Relaxed surfaces of Lu2Se3 (Fddd)

Miller indices refer to the conventional cell with roughly a = 8.0 Å, b = 11.2 Å, c = 23.9 Å. A slab's termination, or an adsorbate's site, needn't be the most stable one. Unless it was free, the lattice is the bulk crystal's, which may come from another functional.

A (010) slab with O added as an adsorbate (16 Lu, 1 O and 24 Se atoms), relaxed in r2SCAN with the first 20 atoms held:
41
Lattice="8.025 0 0 -4.0125 11.9667 0 0 0 23.7516" pbc="T T F"
Se 6.868 1.11 6.018
Se -0.849 4.873 6.018
Se 3.114 1.118 6.413
Se 2.904 4.865 6.413
Se -0.873 8.994 6.354
Se 2.879 8.956 6.354
Lu 0.942 6.974 6.506
Lu 1.064 10.976 6.506
Lu 0.884 2.864 6.611
Lu 5.135 3.12 6.611
Lu -1.026 8.935 9.077
Lu 3.032 9.015 9.077
Lu 3.023 0.982 9.227
Lu 2.996 5.002 9.227
Se 1.038 7.008 9.21
Se 4.967 7.008 9.238
Se -2.961 10.942 9.238
Se 0.968 10.942 9.21
Se 1.045 2.977 9.299
Se 4.974 3.007 9.299
Se -1.042 8.93 11.909
Se 2.982 1.041 11.998
Se 3.059 4.94 12.018
Lu 4.994 6.948 12.023
Se 3.059 9.003 12.009
Lu -2.966 10.983 12.019
Se 7.058 0.986 12.09
Se -1.021 4.966 12.061
Lu 5.02 2.949 12.202
Lu 1.025 3.009 12.184
Lu -0.955 8.948 14.585
Lu 3.003 8.996 14.717
Lu 6.953 0.926 14.806
Lu -0.869 4.991 14.762
Se -2.838 10.931 14.793
Se 0.9 2.95 14.911
Se 5.209 3.055 14.924
Se 5.081 7.048 14.855
Se 0.956 7.202 15.279
Se 0.457 11.215 15.262
O 2.333 10.879 15.436

A (010) slab with O added as an adsorbate (16 Lu, 1 O and 24 Se atoms), relaxed in r2SCAN with the first 20 atoms held:
41
Lattice="8.025 0 0 -4.0125 11.9667 0 0 0 23.7516" pbc="T T F"
Se 6.868 1.11 6.018
Se -0.849 4.873 6.018
Se 3.114 1.118 6.413
Se 2.904 4.865 6.413
Se -0.873 8.994 6.354
Se 2.879 8.956 6.354
Lu 0.942 6.974 6.506
Lu 1.064 10.976 6.506
Lu 0.884 2.864 6.611
Lu 5.135 3.12 6.611
Lu -1.026 8.935 9.077
Lu 3.032 9.015 9.077
Lu 3.023 0.982 9.227
Lu 2.996 5.002 9.227
Se 1.038 7.008 9.21
Se 4.967 7.008 9.238
Se -2.961 10.942 9.238
Se 0.968 10.942 9.21
Se 1.045 2.977 9.299
Se 4.974 3.007 9.299
Se 3.011 1.013 12.02
Lu 5.025 2.948 12.038
Se 3.107 4.957 12.008
Lu 5.056 6.95 12.028
Se -1.029 8.992 11.978
Se 3.081 8.962 11.964
Lu -2.991 10.998 12.013
Se 7.149 1.069 12.091
Se -0.98 4.947 12.098
Lu 1.15 3.027 12.789
O -0.137 3 14.6
Lu 2.882 8.848 14.635
Lu 6.987 1.032 14.75
Lu -0.896 9.105 14.657
Lu -0.973 4.958 14.768
Se 4.945 2.998 14.896
Se 5.104 7.109 14.872
Se -3.134 10.892 14.861
Se 2.584 2.998 15.188
Se 0.826 7.05 15.217
Se 1.148 10.86 15.243

A (010) slab with O added as an adsorbate (16 Lu, 1 O and 24 Se atoms), relaxed in r2SCAN with the first 20 atoms held:
41
Lattice="8.025 0 0 -4.0125 11.9667 0 0 0 23.7516" pbc="T T F"
Se 6.868 1.11 6.018
Se -0.849 4.873 6.018
Se 3.114 1.118 6.413
Se 2.904 4.865 6.413
Se -0.873 8.994 6.354
Se 2.879 8.956 6.354
Lu 0.942 6.974 6.506
Lu 1.064 10.976 6.506
Lu 0.884 2.864 6.611
Lu 5.135 3.12 6.611
Lu -1.026 8.935 9.077
Lu 3.032 9.015 9.077
Lu 3.023 0.982 9.227
Lu 2.996 5.002 9.227
Se 1.038 7.008 9.21
Se 4.967 7.008 9.238
Se -2.961 10.942 9.238
Se 0.968 10.942 9.21
Se 1.045 2.977 9.299
Se 4.974 3.007 9.299
Se 3.035 8.934 11.93
Se 2.958 1.018 12.02
Se -1.031 4.957 12.036
Se 3.069 4.962 12.008
Lu 5.061 6.962 12.004
Se -1.055 9.013 11.997
Lu -3.048 10.967 12.041
Se 7.063 1.043 12.053
Lu 4.996 2.944 12.174
Lu 1.044 3.042 12.153
Lu 2.919 8.641 14.6
Lu -0.933 4.994 14.74
Lu 7.055 1.108 14.761
Lu -1.019 9.102 14.77
Se -3.271 10.809 14.839
Se 0.947 3.036 14.889
Se 5.151 3.006 14.901
Se 5.065 6.983 14.853
Se 0.789 7.108 15.265
O -0.08 10.583 15.776
Se 1.714 10.78 15.755

A (010) slab with O added as an adsorbate (16 Lu, 1 O and 24 Se atoms), relaxed in r2SCAN with the first 20 atoms held:
41
Lattice="8.025 0 0 -4.0125 11.9667 0 0 0 23.7516" pbc="T T F"
Se 6.868 1.11 6.018
Se -0.849 4.873 6.018
Se 3.114 1.118 6.413
Se 2.904 4.865 6.413
Se -0.873 8.994 6.354
Se 2.879 8.956 6.354
Lu 0.942 6.974 6.506
Lu 1.064 10.976 6.506
Lu 0.884 2.864 6.611
Lu 5.135 3.12 6.611
Lu -1.026 8.935 9.077
Lu 3.032 9.015 9.077
Lu 3.023 0.982 9.227
Lu 2.996 5.002 9.227
Se 1.038 7.008 9.21
Se 4.967 7.008 9.238
Se -2.961 10.942 9.238
Se 0.968 10.942 9.21
Se 1.045 2.977 9.299
Se 4.974 3.007 9.299
Se -1.031 8.991 11.94
Se 2.936 1.05 12.031
Se 3.048 4.95 12.023
Se -1.043 4.959 12.022
Lu 5.044 6.957 12.039
Se 3.068 8.955 11.966
Lu -3.018 10.983 12.028
Se 7.058 1.011 12.058
Lu 0.967 3.038 12.15
Lu 4.991 2.946 12.166
O 0.433 3.096 14.233
Lu -0.81 9.102 14.62
Lu 2.967 8.845 14.657
Lu 7.024 1.064 14.799
Lu -0.852 4.881 14.766
Se 5.207 7.098 14.848
Se -3.044 10.876 14.83
Se 5.123 3.011 14.875
Se 0.921 7.064 15.161
Se 1.245 10.871 15.243
Se 0.709 2.908 16.085

A (010) slab with S added as an adsorbate (16 Lu, 1 S and 24 Se atoms), relaxed in r2SCAN with the first 20 atoms held:
41
Lattice="8.025 0 0 -4.0125 11.9667 0 0 0 23.7516" pbc="T T F"
Se 6.868 1.11 6.018
Se -0.849 4.873 6.018
Se 3.114 1.118 6.413
Se 2.904 4.865 6.413
Se -0.873 8.994 6.354
Se 2.879 8.956 6.354
Lu 0.942 6.974 6.506
Lu 1.064 10.976 6.506
Lu 0.884 2.864 6.611
Lu 5.135 3.12 6.611
Lu -1.026 8.935 9.077
Lu 3.032 9.015 9.077
Lu 3.023 0.982 9.227
Lu 2.996 5.002 9.227
Se 1.038 7.008 9.21
Se 4.967 7.008 9.238
Se -2.961 10.942 9.238
Se 0.968 10.942 9.21
Se 1.045 2.977 9.299
Se 4.974 3.007 9.299
Se -1.057 8.971 11.935
Se 2.96 1.035 12.008
Se 3.056 4.95 12.016
Lu 4.987 6.97 12.024
Se 3.052 8.967 11.976
Lu -3.042 10.994 12.012
Se 7.071 1.043 12.077
Se -1.041 4.973 12.068
Lu 5.004 2.946 12.187
Lu 1.018 3.035 12.185
S 1.063 10.9 14.42
Lu -0.964 9.051 14.595
Lu 2.891 8.953 14.733
Lu 6.982 0.994 14.834
Lu -0.941 5.009 14.766
Se 5.071 7.099 14.838
Se -3.028 10.895 14.8
Se 0.875 2.997 14.923
Se 5.155 3.015 14.922
Se 0.831 7.177 15.319
Se 1.778 10.915 16.558

A (010) slab with S added as an adsorbate (16 Lu, 1 S and 24 Se atoms), relaxed in r2SCAN with the first 20 atoms held:
41
Lattice="8.025 0 0 -4.0125 11.9667 0 0 0 23.7516" pbc="T T F"
Se 6.868 1.11 6.018
Se -0.849 4.873 6.018
Se 3.114 1.118 6.413
Se 2.904 4.865 6.413
Se -0.873 8.994 6.354
Se 2.879 8.956 6.354
Lu 0.942 6.974 6.506
Lu 1.064 10.976 6.506
Lu 0.884 2.864 6.611
Lu 5.135 3.12 6.611
Lu -1.026 8.935 9.077
Lu 3.032 9.015 9.077
Lu 3.023 0.982 9.227
Lu 2.996 5.002 9.227
Se 1.038 7.008 9.21
Se 4.967 7.008 9.238
Se -2.961 10.942 9.238
Se 0.968 10.942 9.21
Se 1.045 2.977 9.299
Se 4.974 3.007 9.299
Se -1.067 8.96 11.937
Se 2.965 1.038 12.007
Se 3.059 4.947 12.015
Lu 4.966 6.968 12.02
Se 3.042 8.976 11.978
Lu -3.045 10.993 12.008
Se 7.09 1.057 12.091
Se -1.041 4.982 12.076
Lu 5.016 2.947 12.202
Lu 1.023 3.045 12.184
Se 0.92 11.031 14.424
Lu -1.055 8.977 14.598
Lu 2.862 9.002 14.748
Lu -0.934 5.017 14.775
Se 5.001 7.066 14.841
Se -3.02 10.898 14.785
Lu 7.032 1.019 14.861
Se 0.909 3.03 14.925
Se 5.179 3.027 14.937
Se 0.811 7.204 15.362
S 1.939 10.949 16.429

A (010) slab with S added as an adsorbate (16 Lu, 1 S and 24 Se atoms), relaxed in r2SCAN with the first 20 atoms held:
41
Lattice="8.025 0 0 -4.0125 11.9667 0 0 0 23.7516" pbc="T T F"
Se 6.868 1.11 6.018
Se -0.849 4.873 6.018
Se 3.114 1.118 6.413
Se 2.904 4.865 6.413
Se -0.873 8.994 6.354
Se 2.879 8.956 6.354
Lu 0.942 6.974 6.506
Lu 1.064 10.976 6.506
Lu 0.884 2.864 6.611
Lu 5.135 3.12 6.611
Lu -1.026 8.935 9.077
Lu 3.032 9.015 9.077
Lu 3.023 0.982 9.227
Lu 2.996 5.002 9.227
Se 1.038 7.008 9.21
Se 4.967 7.008 9.238
Se -2.961 10.942 9.238
Se 0.968 10.942 9.21
Se 1.045 2.977 9.299
Se 4.974 3.007 9.299
Se 2.934 1.041 12.002
Se 3.044 4.948 12.003
Lu 5.036 6.951 12.045
Se -1.047 8.989 11.958
Se 3.059 8.954 11.973
Lu -3.03 10.99 12.044
Se 7.063 1.025 12.125
Lu 0.961 3.034 12.085
Se -1.033 4.957 12.12
Lu 4.999 2.943 12.163
Lu -0.864 9.098 14.648
S 1.026 3.052 14.71
Lu 2.913 8.842 14.666
Se 5.067 2.997 14.833
Lu 6.962 1.03 14.895
Lu -0.953 4.925 14.886
Se 5.147 7.094 14.866
Se -3.09 10.864 14.857
Se 0.865 7.081 15.234
Se 1.186 10.86 15.266
Se 0.099 2.902 16.72

A (010) slab (16 Lu and 24 Se atoms), relaxed in r2SCAN with the first 20 atoms held:
40
Lattice="8.025 0 0 -4.0125 11.9667 0 0 0 23.7516" pbc="T T F"
Se 6.868 1.11 6.018
Se -0.849 4.873 6.018
Se 3.114 1.118 6.413
Se 2.904 4.865 6.413
Se -0.873 8.994 6.354
Se 2.879 8.956 6.354
Lu 0.942 6.974 6.506
Lu 1.064 10.976 6.506
Lu 0.884 2.864 6.611
Lu 5.135 3.12 6.611
Lu -1.026 8.935 9.077
Lu 3.032 9.015 9.077
Lu 3.023 0.982 9.227
Lu 2.996 5.002 9.227
Se 1.038 7.008 9.21
Se 4.967 7.008 9.238
Se -2.961 10.942 9.238
Se 0.968 10.942 9.21
Se 1.045 2.977 9.299
Se 4.974 3.007 9.299
Se 2.958 1.024 12.015
Se 7.054 1.023 12.042
Se -1.042 4.958 12.043
Se 3.055 4.957 12.014
Lu 5.026 6.964 12.025
Se -1.048 8.989 11.954
Se 3.048 8.959 11.953
Lu -3.026 10.984 12.025
Lu 1.023 3.031 12.176
Lu 4.99 2.95 12.175
Lu 2.885 8.845 14.641
Lu -0.889 9.1 14.642
Lu 6.956 0.989 14.745
Lu -0.948 4.99 14.746
Se 5.116 7.099 14.84
Se -3.118 10.847 14.839
Se 0.868 2.97 14.899
Se 5.14 3.008 14.898
Se 0.845 7.091 15.231
Se 1.153 10.853 15.238
